Relaxed structures: Bi(0001) on Al2O3(11−20) (corundum structure)

The metal film is strained to fit the substrate, and the learned potential PET-MAD placed it. DFT then relaxed the substrate's upper half and the film's two nearest planes, with the rest of the film rigid.

The substrate's slab alone (48 Al and 72 O atoms), relaxed in r2SCAN+rVV10:
120
Lattice="-6.4652 5.094 0 -8.0271 -10.1879 0 0 0 32.6604" pbc="T T F"
O -9.255 -5.097 5.5
O -8.734 -0.003 5.5
O -1.748 -0.003 5.5
O -6.997 -6.903 5.753
O -11.51 -3.285 5.753
O -4.524 -3.285 5.753
O -6.476 -1.809 5.753
O -4.003 1.808 5.753
O -5.955 3.285 5.753
Al -8.609 -6.426 6.388
Al -9.899 -3.767 6.387
Al -8.089 -1.332 6.388
Al -1.103 -1.332 6.388
Al -9.378 1.327 6.387
Al -2.392 1.327 6.387
Al -6.782 -8.582 6.475
Al -12.245 -6.702 6.476
Al -6.262 -3.488 6.475
Al -11.724 -1.608 6.476
Al -4.738 -1.608 6.476
Al -5.741 1.606 6.475
O -8.544 -8.411 7.043
O -10.484 -6.872 7.046
O -8.024 -3.317 7.043
O -9.964 -1.778 7.046
O -2.978 -1.778 7.046
O -7.503 1.777 7.043
O -12.746 -5.094 7.277
O -5.76 -5.094 7.277
O -5.24 0 7.277
O -6.021 -7.641 7.971
O -5.5 -2.548 7.971
O -4.98 2.546 7.971
O -8.257 -5.855 8.097
O -10.25 -4.333 8.097
O -7.736 -0.761 8.097
O -0.75 -0.761 8.097
O -9.729 0.761 8.097
O -2.744 0.761 8.097
Al -8.966 -9.124 8.76
Al -10.061 -6.158 8.76
Al -6.594 -6.115 8.82
Al -11.913 -4.073 8.821
Al -4.927 -4.073 8.821
Al -8.445 -4.03 8.76
Al -9.541 -1.064 8.76
Al -2.555 -1.064 8.76
Al -6.073 -1.021 8.82
Al -4.406 1.021 8.821
Al -7.925 1.064 8.76
Al -5.553 4.073 8.82
O -11.755 -5.874 9.521
O -4.769 -5.874 9.521
O -13.736 -4.314 9.521
O -6.75 -4.314 9.521
O -4.249 -0.78 9.521
O -6.23 0.781 9.521
O -9.513 -7.641 9.713
O -8.993 -2.547 9.713
O -2.007 -2.547 9.713
O -9.253 -5.094 10.281
O -8.732 0 10.281
O -1.747 0 10.281
O -7.011 -6.854 10.479
O -11.496 -3.334 10.479
O -4.51 -3.334 10.479
O -6.49 -1.76 10.479
O -3.989 1.76 10.479
O -5.969 3.334 10.479
Al -6.854 -8.664 11.157
Al -12.172 -6.618 11.157
Al -8.707 -6.577 11.224
Al -9.8 -3.612 11.224
Al -6.334 -3.57 11.157
Al -11.652 -1.524 11.157
Al -8.186 -1.483 11.224
Al -4.666 -1.524 11.157
Al -1.201 -1.483 11.224
Al -9.279 1.482 11.224
Al -5.813 1.524 11.157
Al -2.293 1.482 11.224
O -8.518 -8.403 11.88
O -10.509 -6.88 11.88
O -7.997 -3.309 11.88
O -9.988 -1.786 11.88
O -3.002 -1.786 11.88
O -7.476 1.785 11.88
O -12.746 -5.094 12.009
O -5.76 -5.094 12.009
O -5.24 0 12.009
O -6.021 -7.641 12.713
O -5.5 -2.548 12.713
O -4.979 2.546 12.713
O -8.284 -5.864 12.939
O -10.222 -4.325 12.938
O -7.764 -0.77 12.939
O -0.778 -0.77 12.939
O -9.702 0.769 12.938
O -2.716 0.769 12.938
Al -6.522 -6.036 13.507
Al -11.984 -4.154 13.506
Al -4.998 -4.154 13.506
Al -6.001 -0.942 13.507
Al -4.477 0.94 13.506
Al -5.481 4.152 13.507
Al -8.869 -8.973 13.594
Al -10.158 -6.311 13.594
Al -8.348 -3.88 13.594
Al -9.637 -1.217 13.594
Al -2.651 -1.217 13.594
Al -7.828 1.214 13.594
O -11.768 -5.83 14.229
O -4.782 -5.83 14.229
O -13.723 -4.359 14.229
O -6.737 -4.359 14.229
O -4.262 -0.736 14.229
O -6.217 0.735 14.229
O -9.514 -7.643 14.48
O -8.993 -2.549 14.48
O -2.007 -2.549 14.48

The strained film alone (36 Bi atoms), relaxed in r2SCAN+rVV10:
36
Lattice="-6.4652 5.094 0 -8.0271 -10.1879 0 0 0 32.6604" pbc="T T F"
Bi -9.181 -8.229 16.63
Bi -6.505 -4.834 16.63
Bi -11.076 -3.985 16.63
Bi -3.829 -1.438 16.63
Bi -8.4 -0.589 16.63
Bi -5.724 2.807 16.63
Bi -8.96 -5.652 18.236
Bi -13.53 -4.803 18.236
Bi -6.284 -2.256 18.236
Bi -10.855 -1.407 18.236
Bi -3.608 1.14 18.236
Bi -8.179 1.989 18.236
Bi -7.065 -7.145 20.745
Bi -11.635 -6.296 20.745
Bi -4.389 -3.749 20.745
Bi -8.959 -2.9 20.745
Bi -1.713 -0.353 20.745
Bi -6.284 0.496 20.745
Bi -9.48 -7.994 22.358
Bi -6.804 -4.598 22.358
Bi -11.375 -3.749 22.358
Bi -4.129 -1.202 22.358
Bi -8.699 -0.353 22.358
Bi -6.023 3.043 22.358
Bi -9.22 -5.447 24.756
Bi -13.79 -4.598 24.756
Bi -6.544 -2.051 24.756
Bi -11.114 -1.202 24.756
Bi -3.868 1.345 24.756
Bi -8.439 2.194 24.756
Bi -7.065 -7.145 26.369
Bi -11.635 -6.296 26.369
Bi -4.389 -3.749 26.369
Bi -8.959 -2.9 26.369
Bi -1.713 -0.353 26.369
Bi -6.284 0.496 26.369
